Relaxed point defects in Hf2Pt2SnGe (R3m)

Each is one defect in a periodic cell, named by the atoms that it adds and removes. Nearby atoms may have rearranged, and its site needn't be the most stable one. Unless it was free, the lattice is the bulk crystal's, which may come from another functional.

Sn in place of one Pt atom (Ge8Hf16Pt15Sn9, charge -8), loosely relaxed in r2SCAN+rVV10:
48
Lattice="2.1997 -6.35 7.196 -6.5991 1.27 7.196 -8.7988 -7.62 0" pbc="T T T"
Hf -8.71 -7.234 0.687
Ge -6.429 -6.109 1.712
Ge -4.415 -2.422 1.818
Pt -6.556 -3.62 2.636
Pt -2.356 -3.687 2.726
Hf -8.641 -5.64 3.187
Hf -6.944 -8.317 3.396
Hf -1.993 -0.941 3.522
Hf -4.455 -5.027 3.588
Sn -6.752 -3.882 5.28
Sn -6.628 -11.323 5.364
Sn -4.452 -7.598 5.398
Sn -8.806 -7.461 5.419
Sn -2.21 -3.672 5.404
Sn -4.462 0.096 5.467
Pt -6.618 -1.336 6.234
Pt -4.33 -5.074 6.324
Pt -10.956 -8.775 6.419
Pt -6.614 -8.794 6.424
Pt -2.216 -8.814 6.351
Pt -0.007 -4.974 6.439
Pt -8.85 -4.996 6.553
Hf -4.344 -2.486 7.145
Hf -4.432 -10.082 7.222
Hf -8.775 -10.068 7.27
Hf -11.05 -6.275 7.27
Hf -2.134 -6.281 7.283
Hf -6.581 -6.244 7.269
Hf -8.844 -2.447 7.303
Ge -6.397 -3.537 8.311
Ge -6.626 -8.876 9.038
Ge -4.292 -5.113 9.026
Sn -6.612 -0.885 9.043
Ge -8.772 -12.573 9.08
Ge -11.083 -8.849 9.069
Ge -8.893 -5.056 9.118
Pt -8.826 -10.016 9.884
Pt -10.986 -6.337 9.896
Pt -6.618 -6.319 9.915
Pt -2.181 -6.302 9.916
Pt -4.372 -2.594 9.865
Hf -10.961 -11.355 10.778
Hf -8.8 -7.549 10.792
Hf -4.412 -7.543 10.781
Hf -6.723 -3.721 10.875
Sn -8.71 -10.118 12.565
Sn -6.543 -6.232 12.677
Pt -10.973 -11.302 13.471

Sn in place of one Pt atom (Ge8Hf16Pt15Sn9, charge +1, atomic moments summing to 0.7 μB), loosely relaxed in r2SCAN+rVV10:
48
Lattice="2.1997 -6.35 7.196 -6.5991 1.27 7.196 -8.7988 -7.62 0" pbc="T T T"
Hf -8.784 -7.614 0.099
Ge -6.632 -6.324 1.808
Ge -4.392 -2.524 1.872
Pt -8.8 -7.632 2.702
Pt -6.62 -3.82 2.721
Pt -2.161 -3.816 2.723
Hf -6.616 -8.896 3.559
Hf -8.783 -5.102 3.56
Hf -4.398 -5.044 3.575
Hf -2.196 -1.28 3.595
Sn -4.534 -7.528 5.344
Sn -6.587 -11.431 5.422
Sn -8.798 -7.618 5.426
Sn -6.614 -3.807 5.441
Sn -2.199 -3.846 5.444
Sn -4.413 0.009 5.442
Pt -11.001 -8.899 6.358
Pt -6.571 -8.899 6.37
Pt -8.8 -5.064 6.383
Pt -4.383 -5.089 6.394
Pt 0.003 -5.093 6.381
Pt -6.609 -1.277 6.398
Hf -8.791 -10.171 7.219
Hf -4.404 -2.551 7.245
Hf -4.31 -10.1 7.281
Hf -2.183 -6.477 7.309
Hf -11.001 -6.362 7.265
Hf -6.61 -6.339 7.271
Hf -8.867 -2.461 7.294
Ge -8.807 -12.751 8.999
Ge -11.066 -8.932 8.961
Ge -6.54 -8.933 8.967
Ge -4.373 -5.074 9.001
Ge -8.812 -5.005 8.979
Ge -6.613 -1.267 9.013
Pt -8.792 -10.25 9.814
Pt -11.072 -6.298 9.844
Pt -6.515 -6.317 9.854
Pt -2.186 -6.321 9.925
Pt -4.404 -2.531 9.877
Hf -8.796 -7.623 10.16
Hf -11.014 -11.432 10.749
Hf -4.365 -7.63 10.773
Hf -6.582 -3.797 10.763
Sn -8.803 -10.34 12.522
Sn -6.471 -6.28 12.558
Sn -8.816 -7.664 12.892
Pt -10.997 -11.409 13.589

Sn in place of one Pt atom (Ge8Hf16Pt15Sn9, charge -1, atomic moments summing to 0.7 μB), loosely relaxed in r2SCAN+rVV10:
48
Lattice="2.1997 -6.35 7.196 -6.5991 1.27 7.196 -8.7988 -7.62 0" pbc="T T T"
Ge -6.613 -6.321 1.69
Pt -8.781 -7.606 2.551
Pt -6.641 -3.812 2.576
Pt -2.124 -3.821 2.56
Hf -2.19 -1.215 3.444
Hf -6.591 -8.889 3.454
Hf -4.387 -5.265 3.474
Hf -8.815 -5.074 3.451
Ge -4.379 -2.75 4.052
Sn -6.603 -11.423 5.28
Sn -8.8 -7.627 5.294
Sn -2.119 -3.859 5.329
Sn -6.688 -3.844 5.333
Sn -4.39 0.066 5.288
Sn -4.283 -7.722 5.357
Pt -6.604 -8.892 6.246
Pt -6.607 -1.244 6.236
Pt -10.976 -8.886 6.266
Pt -8.831 -5.095 6.259
Pt -4.418 -5.096 6.275
Pt 0.053 -5.101 6.252
Hf -2.2 -6.413 7.037
Hf -4.348 -10.116 7.063
Hf -6.601 -6.371 7.133
Hf -11.005 -6.344 7.13
Hf -8.875 -2.493 7.064
Hf -4.406 -2.535 7.098
Hf -8.77 -10.161 7.15
Sn -2.211 -8.855 8.524
Ge -8.794 -12.673 8.862
Ge -11 -8.918 8.874
Ge -6.592 -8.893 8.894
Ge -8.811 -5.085 8.879
Ge -4.403 -5.06 8.874
Ge -6.607 -1.278 8.878
Pt -11.003 -6.453 9.723
Pt -2.186 -6.197 9.719
Pt -4.408 -2.533 9.736
Pt -8.779 -10.146 9.76
Pt -6.62 -6.363 9.751
Hf -4.402 -7.539 10.644
Hf -6.579 -3.849 10.639
Hf -10.977 -11.365 10.652
Hf -8.81 -7.617 10.757
Sn -8.803 -10.015 12.53
Sn -6.725 -6.413 12.522
Pt -10.992 -11.401 13.446
Hf -4.385 -5.078 14.325

Sn in place of one Pt atom (Ge8Hf16Pt15Sn9, charge -3, atomic moments summing to 0.7 μB), loosely relaxed in r2SCAN+rVV10:
48
Lattice="2.1997 -6.35 7.196 -6.5991 1.27 7.196 -8.7988 -7.62 0" pbc="T T T"
Ge -6.62 -6.31 1.702
Pt -8.772 -7.606 2.549
Pt -6.67 -3.826 2.574
Pt -2.116 -3.848 2.567
Hf -2.215 -1.225 3.424
Hf -6.589 -8.889 3.455
Hf -4.377 -5.264 3.468
Hf -8.825 -5.074 3.46
Ge -4.394 -2.763 4.013
Sn -6.592 -11.415 5.284
Sn -4.281 -7.715 5.346
Sn -8.81 -7.633 5.288
Sn -2.115 -3.855 5.335
Sn -6.693 -3.846 5.328
Sn -4.391 0.064 5.291
Pt -6.605 -8.881 6.244
Pt 0.067 -5.095 6.242
Pt -6.594 -1.248 6.238
Pt -10.978 -8.878 6.276
Pt -8.834 -5.108 6.258
Pt -4.419 -5.089 6.276
Hf -4.305 -10.094 7.047
Hf -2.192 -6.444 7.036
Hf -8.768 -10.159 7.148
Hf -6.596 -6.367 7.132
Hf -11.009 -6.336 7.136
Hf -8.907 -2.473 7.057
Hf -4.404 -2.539 7.094
Sn -2.214 -8.846 8.492
Ge -8.79 -12.668 8.86
Ge -11.002 -8.916 8.876
Ge -6.587 -8.893 8.891
Ge -8.803 -5.104 8.877
Ge -4.403 -5.056 8.876
Ge -6.612 -1.284 8.886
Pt -11.001 -6.466 9.724
Pt -2.187 -6.168 9.739
Pt -4.41 -2.532 9.735
Pt -8.774 -10.145 9.758
Pt -6.62 -6.362 9.752
Hf -4.393 -7.537 10.638
Hf -6.58 -3.854 10.648
Hf -10.974 -11.347 10.663
Hf -8.802 -7.62 10.802
Sn -8.804 -10.01 12.537
Sn -6.728 -6.419 12.531
Pt -11 -11.409 13.452
Hf -4.397 -5.089 14.327

Sn in place of one Pt atom (Ge8Hf16Pt15Sn9, charge -5, atomic moments summing to 0.7 μB), loosely relaxed in r2SCAN+rVV10:
48
Lattice="2.1997 -6.35 7.196 -6.5991 1.27 7.196 -8.7988 -7.62 0" pbc="T T T"
Hf -8.803 -7.363 0.412
Ge -6.665 -6.303 1.834
Ge -4.451 -2.446 1.822
Sn -0.124 -2.123 1.955
Pt -6.602 -3.712 2.641
Pt -2.402 -3.701 2.765
Hf -8.835 -5.322 3.328
Hf -6.742 -8.653 3.486
Hf -4.481 -5.041 3.592
Hf -2.082 -0.933 3.566
Sn -8.755 -7.471 5.316
Sn -6.7 -3.811 5.304
Sn -6.607 -11.335 5.383
Sn -4.415 -7.577 5.408
Sn -2.173 -3.704 5.412
Sn -4.44 0.085 5.46
Pt -4.341 -5.053 6.344
Pt -6.596 -1.26 6.296
Pt -6.591 -8.779 6.389
Pt -2.217 -8.815 6.352
Pt -10.881 -8.74 6.387
Pt 0.014 -4.984 6.388
Pt -8.828 -5.009 6.471
Hf -4.424 -10.099 7.244
Hf -4.22 -2.456 7.167
Hf -8.758 -10.062 7.263
Hf -11.017 -6.265 7.264
Hf -2.148 -6.282 7.279
Hf -6.591 -6.233 7.286
Hf -8.849 -2.461 7.338
Ge -6.356 -3.357 8.149
Ge -6.61 -8.835 9.016
Ge -4.333 -5.059 9.043
Ge -8.774 -12.659 9.052
Ge -11.003 -8.832 9.057
Ge -8.874 -5.025 9.07
Pt -8.777 -10.068 9.889
Pt -10.962 -6.307 9.886
Pt -6.613 -6.286 9.931
Pt -2.23 -6.283 9.905
Pt -4.327 -2.504 9.893
Hf -10.954 -11.36 10.788
Hf -8.788 -7.559 10.785
Hf -4.415 -7.563 10.782
Hf -6.69 -3.714 10.788
Sn -8.755 -10.108 12.605
Sn -6.558 -6.264 12.674
Pt -10.998 -11.334 13.547

Sn in place of one Pt atom (Ge8Hf16Pt15Sn9, charge -7, atomic moments summing to 0.7 μB), loosely relaxed in r2SCAN+rVV10:
48
Lattice="2.1997 -6.35 7.196 -6.5991 1.27 7.196 -8.7988 -7.62 0" pbc="T T T"
Hf -8.786 -7.273 0.635
Ge -6.517 -6.182 1.759
Ge -4.415 -2.428 1.822
Pt -6.566 -3.659 2.639
Pt -2.365 -3.701 2.728
Hf -8.755 -5.614 3.212
Hf -6.9 -8.451 3.451
Hf -1.921 -0.827 3.487
Hf -4.459 -5.03 3.586
Sn -6.742 -3.867 5.285
Sn -6.622 -11.333 5.367
Sn -4.434 -7.59 5.402
Sn -8.783 -7.442 5.436
Sn -2.203 -3.659 5.392
Sn -4.434 0.09 5.452
Pt -6.6 -1.32 6.235
Pt -4.337 -5.063 6.319
Pt -10.932 -8.763 6.42
Pt -6.599 -8.792 6.399
Pt -2.219 -8.82 6.35
Pt -0.01 -4.966 6.409
Pt -8.839 -4.985 6.562
Hf -4.321 -2.475 7.143
Hf -4.43 -10.094 7.233
Hf -8.77 -10.06 7.266
Hf -11.046 -6.267 7.278
Hf -2.144 -6.284 7.271
Hf -6.574 -6.241 7.289
Hf -8.844 -2.437 7.303
Ge -6.379 -3.512 8.279
Ge -8.846 -12.548 9.036
Ge -6.612 -8.877 9.031
Ge -4.293 -5.099 9.027
Ge -11.054 -8.842 9.064
Ge -8.883 -5.047 9.117
Sn -6.65 -0.906 9.05
Pt -8.813 -10.02 9.887
Pt -10.988 -6.335 9.899
Pt -6.603 -6.319 9.929
Pt -2.187 -6.292 9.904
Pt -4.356 -2.558 9.874
Hf -10.959 -11.352 10.791
Hf -8.792 -7.552 10.795
Hf -4.392 -7.556 10.776
Hf -6.72 -3.73 10.852
Sn -8.72 -10.126 12.577
Sn -6.538 -6.24 12.682
Pt -10.987 -11.318 13.505

Ge in place of one Pt atom (Ge9Hf16Pt15Sn8, charge -2), relaxed in r2SCAN+rVV10:
48
Lattice="2.1997 -6.35 7.196 -6.5991 1.27 7.196 -8.7988 -7.62 0" pbc="T T T"
Hf -8.685 -7.519 0.313
Ge -6.581 -6.303 1.733
Ge -4.426 -2.56 1.744
Pt -6.547 -3.744 2.645
Pt -2.201 -3.923 2.665
Ge -9.371 -7.954 2.814
Hf -8.701 -5.31 3.335
Hf -6.732 -8.717 3.359
Hf -4.424 -5.12 3.542
Hf -2.567 -1.504 3.704
Sn -6.569 -11.411 5.371
Sn -8.809 -7.664 5.381
Sn -4.393 -7.64 5.368
Sn -2.173 -3.881 5.431
Sn -6.61 -3.81 5.37
Sn -4.455 0.05 5.453
Pt -6.578 -8.863 6.324
Pt -2.169 -8.899 6.332
Pt -8.765 -5.122 6.314
Pt -4.382 -5.082 6.339
Pt -10.99 -8.915 6.391
Pt 0.044 -5.091 6.356
Pt -6.596 -1.266 6.412
Hf -4.39 -10.158 7.213
Hf -8.751 -10.148 7.212
Hf -10.987 -6.356 7.22
Hf -2.172 -6.36 7.243
Hf -6.568 -6.35 7.212
Hf -8.786 -2.571 7.24
Hf -4.381 -2.535 7.24
Ge -8.839 -12.61 8.95
Ge -10.975 -8.89 9.011
Ge -6.574 -8.882 8.968
Ge -8.776 -5.126 8.954
Ge -4.406 -5.053 8.965
Ge -6.572 -1.379 9.009
Pt -8.738 -10.121 9.84
Pt -10.912 -6.362 9.842
Pt -2.248 -6.305 9.849
Pt -6.563 -6.338 9.855
Pt -4.362 -2.533 9.852
Hf -10.957 -11.398 10.728
Hf -8.752 -7.614 10.742
Hf -4.391 -7.602 10.781
Hf -6.562 -3.815 10.766
Sn -8.719 -10.17 12.542
Sn -6.554 -6.34 12.619
Pt -10.926 -11.379 13.474

Ge in place of one Pt atom (Ge9Hf16Pt15Sn8, charge -4), relaxed in r2SCAN+rVV10:
48
Lattice="2.1997 -6.35 7.196 -6.5991 1.27 7.196 -8.7988 -7.62 0" pbc="T T T"
Hf -8.666 -7.505 0.39
Ge -6.48 -6.311 1.722
Ge -4.435 -2.551 1.753
Pt -6.552 -3.753 2.646
Pt -2.228 -3.922 2.668
Ge -9.394 -8.009 2.811
Hf -6.816 -8.631 3.312
Hf -8.661 -5.467 3.257
Hf -4.435 -5.118 3.548
Hf -2.587 -1.496 3.714
Sn -6.571 -11.394 5.36
Sn -4.405 -7.652 5.368
Sn -8.766 -7.612 5.429
Sn -2.181 -3.871 5.426
Sn -6.644 -3.85 5.359
Sn -4.473 0.059 5.45
Pt -2.164 -8.887 6.338
Pt -4.384 -5.091 6.343
Pt 0.041 -5.064 6.315
Pt -6.594 -1.309 6.33
Pt -11 -8.905 6.399
Pt -6.551 -8.88 6.38
Pt -8.77 -5.089 6.405
Hf -4.372 -10.172 7.217
Hf -8.763 -10.128 7.216
Hf -10.985 -6.355 7.232
Hf -6.566 -6.357 7.244
Hf -2.167 -6.339 7.244
Hf -4.391 -2.547 7.22
Hf -8.777 -2.553 7.252
Ge -8.855 -12.587 8.926
Ge -6.554 -1.397 8.92
Ge -10.99 -8.874 9.03
Ge -6.579 -8.913 8.996
Ge -8.775 -5.123 8.982
Ge -4.411 -5.048 8.968
Pt -8.755 -10.096 9.842
Pt -2.282 -6.297 9.849
Pt -4.359 -2.547 9.844
Pt -10.878 -6.369 9.857
Pt -6.56 -6.336 9.87
Hf -10.96 -11.387 10.71
Hf -6.569 -3.797 10.737
Hf -8.735 -7.619 10.764
Hf -4.395 -7.62 10.77
Sn -8.686 -10.182 12.535
Sn -6.536 -6.315 12.628
Pt -10.922 -11.375 13.448

Ge in place of one Pt atom (Ge9Hf16Pt15Sn8, charge -6), loosely relaxed in r2SCAN+rVV10:
48
Lattice="2.1997 -6.35 7.196 -6.5991 1.27 7.196 -8.7988 -7.62 0" pbc="T T T"
Hf -8.814 -7.389 0.482
Ge -6.481 -6.284 1.76
Ge -4.415 -2.507 1.781
Pt -6.543 -3.739 2.638
Pt -2.252 -3.817 2.656
Ge -8.728 -8.305 2.9
Hf -8.777 -5.642 3.061
Hf -4.431 -5.075 3.541
Hf -6.431 -8.95 3.614
Hf -2.31 -1.195 3.557
Sn -6.709 -3.877 5.323
Sn -6.599 -11.476 5.41
Sn -4.383 -7.6 5.409
Sn -8.797 -7.495 5.428
Sn -2.232 -3.755 5.359
Sn -4.48 0.038 5.431
Pt -2.193 -8.882 6.333
Pt -4.411 -5.054 6.32
Pt -0.067 -5.039 6.264
Pt -6.608 -1.338 6.256
Pt -10.999 -8.865 6.365
Pt -6.564 -8.883 6.384
Pt -8.794 -5.035 6.516
Hf -4.386 -10.173 7.22
Hf -8.77 -10.136 7.217
Hf -2.193 -6.318 7.233
Hf -8.818 -2.508 7.229
Hf -4.406 -2.527 7.198
Hf -11.009 -6.328 7.255
Hf -6.596 -6.347 7.254
Ge -6.613 -1.472 8.804
Ge -4.44 -5.08 8.947
Ge -8.896 -12.667 8.954
Ge -6.605 -8.96 9.017
Ge -10.979 -8.886 8.98
Ge -8.787 -5.047 9.032
Pt -8.828 -10.088 9.84
Pt -2.343 -6.334 9.849
Pt -4.369 -2.601 9.831
Pt -10.871 -6.34 9.875
Pt -6.61 -6.315 9.874
Hf -10.973 -11.418 10.736
Hf -4.456 -7.624 10.742
Hf -6.611 -3.778 10.735
Hf -8.754 -7.63 10.764
Sn -8.703 -10.203 12.532
Sn -6.558 -6.301 12.632
Pt -10.948 -11.397 13.483

Ge in place of one Pt atom (Ge9Hf16Pt15Sn8, charge -8), loosely relaxed in r2SCAN+rVV10:
48
Lattice="2.1997 -6.35 7.196 -6.5991 1.27 7.196 -8.7988 -7.62 0" pbc="T T T"
Hf -8.656 -7.734 0.535
Ge -6.515 -6.323 1.745
Ge -4.328 -2.475 1.699
Pt -2.26 -4.055 2.687
Pt -6.467 -3.678 2.657
Ge -9.413 -7.176 2.959
Hf -7.127 -8.597 3.072
Hf -2.187 -1.468 3.371
Hf -4.462 -5.193 3.543
Hf -8.609 -4.944 3.624
Sn -4.485 -7.709 5.338
Sn -6.571 -11.409 5.388
Sn -8.679 -7.698 5.429
Sn -6.539 -3.833 5.438
Sn -2.243 -3.837 5.391
Sn -4.365 -0.002 5.376
Pt -2.186 -8.899 6.237
Pt -10.974 -8.911 6.345
Pt -0.008 -5.056 6.251
Pt -6.556 -1.305 6.258
Pt -8.759 -5.073 6.413
Pt -4.369 -5.134 6.398
Pt -6.524 -8.943 6.544
Hf -8.774 -10.168 7.212
Hf -10.968 -6.392 7.215
Hf -6.581 -6.38 7.25
Hf -2.158 -6.394 7.203
Hf -4.389 -2.519 7.244
Hf -4.32 -10.199 7.257
Hf -8.762 -2.465 7.286
Ge -8.993 -12.609 8.79
Ge -11.047 -8.898 8.991
Ge -8.802 -5.19 9.008
Ge -4.408 -5.075 8.987
Ge -6.636 -1.358 8.953
Ge -6.57 -8.879 9.062
Pt -8.788 -10.13 9.846
Pt -10.928 -6.447 9.828
Pt -2.254 -6.281 9.843
Pt -6.56 -6.347 9.874
Pt -4.362 -2.609 9.854
Hf -10.982 -11.409 10.742
Hf -8.775 -7.639 10.729
Hf -6.593 -3.795 10.738
Hf -4.353 -7.591 10.754
Sn -8.729 -10.184 12.572
Sn -6.524 -6.316 12.617
Pt -10.937 -11.431 13.461

Ge in place of one Pt atom (Ge9Hf16Pt15Sn8, charge -1, atomic moments summing to 0.6 μB), loosely relaxed in r2SCAN+rVV10:
48
Lattice="2.1997 -6.35 7.196 -6.5991 1.27 7.196 -8.7988 -7.62 0" pbc="T T T"
Hf -8.698 -7.516 0.281
Ge -6.56 -6.294 1.736
Ge -4.432 -2.561 1.743
Pt -6.567 -3.747 2.644
Pt -2.193 -3.927 2.666
Ge -9.333 -8.032 2.761
Hf -8.714 -5.281 3.348
Hf -6.706 -8.744 3.39
Hf -4.414 -5.105 3.542
Hf -2.574 -1.515 3.7
Sn -6.572 -11.417 5.376
Sn -8.827 -7.644 5.363
Sn -4.395 -7.63 5.36
Sn -2.166 -3.887 5.434
Sn -6.608 -3.806 5.371
Sn -4.453 0.054 5.454
Pt -6.597 -8.859 6.292
Pt -2.175 -8.888 6.336
Pt -8.766 -5.112 6.306
Pt -4.385 -5.081 6.336
Pt -10.992 -8.913 6.383
Pt 0.054 -5.092 6.385
Pt -6.589 -1.262 6.418
Hf -8.756 -10.14 7.215
Hf -4.396 -10.143 7.206
Hf -10.981 -6.349 7.214
Hf -6.569 -6.347 7.214
Hf -8.791 -2.569 7.237
Hf -4.372 -2.54 7.238
Hf -2.176 -6.357 7.251
Ge -8.84 -12.6 8.982
Ge -10.975 -8.883 9.006
Ge -6.583 -8.88 8.961
Ge -8.774 -5.126 8.951
Ge -4.401 -5.056 8.97
Ge -6.572 -1.447 9.002
Pt -8.74 -10.106 9.844
Pt -10.926 -6.348 9.836
Pt -6.561 -6.345 9.859
Pt -2.241 -6.303 9.859
Pt -4.358 -2.535 9.858
Hf -10.955 -11.395 10.734
Hf -8.758 -7.603 10.743
Hf -4.388 -7.602 10.782
Hf -6.559 -3.833 10.777
Sn -8.726 -10.158 12.545
Sn -6.554 -6.342 12.63
Pt -10.926 -11.374 13.487

Ge in place of one Pt atom (Ge9Hf16Pt15Sn8, charge -3, atomic moments summing to 0.7 μB), relaxed in r2SCAN+rVV10:
48
Lattice="2.1997 -6.35 7.196 -6.5991 1.27 7.196 -8.7988 -7.62 0" pbc="T T T"
Hf -8.675 -7.513 0.355
Ge -6.53 -6.31 1.733
Ge -4.43 -2.553 1.749
Pt -6.547 -3.744 2.646
Pt -2.211 -3.923 2.665
Ge -9.391 -7.955 2.816
Hf -6.77 -8.674 3.336
Hf -8.679 -5.376 3.3
Hf -4.429 -5.118 3.544
Hf -2.573 -1.5 3.707
Sn -6.571 -11.405 5.368
Sn -8.787 -7.643 5.405
Sn -4.398 -7.647 5.367
Sn -2.178 -3.878 5.428
Sn -6.623 -3.828 5.366
Sn -4.463 0.053 5.452
Pt -6.564 -8.873 6.349
Pt -2.167 -8.895 6.334
Pt -4.383 -5.087 6.342
Pt 0.042 -5.08 6.336
Pt -10.994 -8.912 6.394
Pt -8.766 -5.108 6.351
Pt -6.595 -1.285 6.377
Hf -4.381 -10.167 7.215
Hf -8.757 -10.142 7.214
Hf -10.984 -6.356 7.224
Hf -6.567 -6.354 7.224
Hf -2.172 -6.352 7.243
Hf -8.781 -2.565 7.245
Hf -4.386 -2.54 7.233
Ge -8.863 -12.6 8.933
Ge -10.98 -8.882 9.02
Ge -6.575 -8.898 8.979
Ge -8.774 -5.125 8.964
Ge -4.409 -5.051 8.966
Ge -6.569 -1.387 8.973
Pt -8.743 -10.113 9.84
Pt -10.892 -6.366 9.847
Pt -4.36 -2.536 9.85
Pt -6.561 -6.339 9.861
Pt -2.268 -6.303 9.85
Hf -10.96 -11.392 10.719
Hf -8.742 -7.62 10.751
Hf -4.393 -7.61 10.779
Hf -6.564 -3.807 10.751
Sn -8.704 -10.177 12.538
Sn -6.547 -6.329 12.623
Pt -10.924 -11.379 13.462

Ge in place of one Pt atom (Ge9Hf16Pt15Sn8, charge -5, atomic moments summing to 0.7 μB), loosely relaxed in r2SCAN+rVV10:
48
Lattice="2.1997 -6.35 7.196 -6.5991 1.27 7.196 -8.7988 -7.62 0" pbc="T T T"
Hf -8.818 -7.415 0.467
Ge -6.489 -6.274 1.756
Ge -4.419 -2.509 1.781
Pt -6.564 -3.737 2.64
Pt -2.252 -3.822 2.653
Ge -8.718 -8.28 2.908
Hf -8.789 -5.61 3.112
Hf -4.438 -5.073 3.534
Hf -2.304 -1.19 3.546
Hf -6.423 -8.937 3.603
Sn -6.697 -3.858 5.332
Sn -6.599 -11.472 5.411
Sn -4.376 -7.596 5.404
Sn -8.799 -7.544 5.443
Sn -2.23 -3.764 5.358
Sn -4.484 0.042 5.428
Pt -2.188 -8.883 6.328
Pt -4.41 -5.051 6.32
Pt -0.055 -5.041 6.277
Pt -6.61 -1.315 6.304
Pt -11.012 -8.87 6.356
Pt -6.558 -8.887 6.379
Pt -8.792 -5.058 6.467
Hf -4.374 -10.166 7.221
Hf -8.782 -10.137 7.212
Hf -11.015 -6.328 7.244
Hf -6.589 -6.348 7.241
Hf -2.194 -6.319 7.232
Hf -8.822 -2.524 7.228
Hf -4.402 -2.527 7.212
Ge -6.626 -1.477 8.848
Ge -4.439 -5.079 8.948
Ge -8.904 -12.67 8.961
Ge -10.973 -8.888 8.975
Ge -6.607 -8.942 9.011
Ge -8.784 -5.055 9.006
Pt -8.816 -10.095 9.831
Pt -2.348 -6.335 9.847
Pt -4.367 -2.595 9.84
Pt -10.862 -6.337 9.865
Pt -6.603 -6.318 9.866
Hf -10.973 -11.422 10.731
Hf -6.607 -3.784 10.738
Hf -8.748 -7.631 10.757
Hf -4.45 -7.622 10.76
Sn -8.712 -10.202 12.528
Sn -6.558 -6.305 12.629
Pt -10.958 -11.393 13.485

Ge in place of one Pt atom (Ge9Hf16Pt15Sn8, charge -7, atomic moments summing to 0.7 μB), loosely relaxed in r2SCAN+rVV10:
48
Lattice="2.1997 -6.35 7.196 -6.5991 1.27 7.196 -8.7988 -7.62 0" pbc="T T T"
Hf -8.626 -7.725 0.496
Ge -4.346 -2.508 1.744
Ge -6.505 -6.319 1.754
Pt -2.269 -3.998 2.657
Pt -6.488 -3.687 2.663
Ge -9.373 -7.219 2.919
Hf -7.099 -8.629 3.081
Hf -4.451 -5.183 3.539
Hf -2.201 -1.426 3.482
Hf -8.657 -4.95 3.607
Sn -4.474 -7.71 5.342
Sn -6.575 -11.406 5.381
Sn -8.678 -7.697 5.422
Sn -6.553 -3.831 5.418
Sn -2.235 -3.845 5.378
Sn -4.386 0.003 5.383
Pt -10.979 -8.916 6.339
Pt -2.173 -8.899 6.285
Pt -0.006 -5.062 6.262
Pt -6.57 -1.309 6.274
Pt -8.763 -5.084 6.401
Pt -4.379 -5.126 6.375
Pt -6.524 -8.939 6.534
Hf -8.775 -10.165 7.212
Hf -10.974 -6.395 7.219
Hf -2.173 -6.383 7.203
Hf -4.389 -2.523 7.24
Hf -4.33 -10.205 7.254
Hf -6.579 -6.378 7.251
Hf -8.765 -2.515 7.253
Ge -8.978 -12.609 8.8
Ge -11.04 -8.889 8.993
Ge -6.57 -8.875 9.049
Ge -8.8 -5.161 9.001
Ge -4.401 -5.079 8.981
Ge -6.642 -1.368 8.962
Pt -8.789 -10.117 9.845
Pt -10.906 -6.432 9.835
Pt -2.233 -6.313 9.837
Pt -4.354 -2.609 9.845
Pt -6.565 -6.338 9.874
Hf -10.977 -11.415 10.733
Hf -8.764 -7.63 10.747
Hf -6.589 -3.784 10.732
Hf -4.361 -7.587 10.758
Sn -8.743 -10.181 12.573
Sn -6.529 -6.314 12.617
Pt -10.941 -11.429 13.46
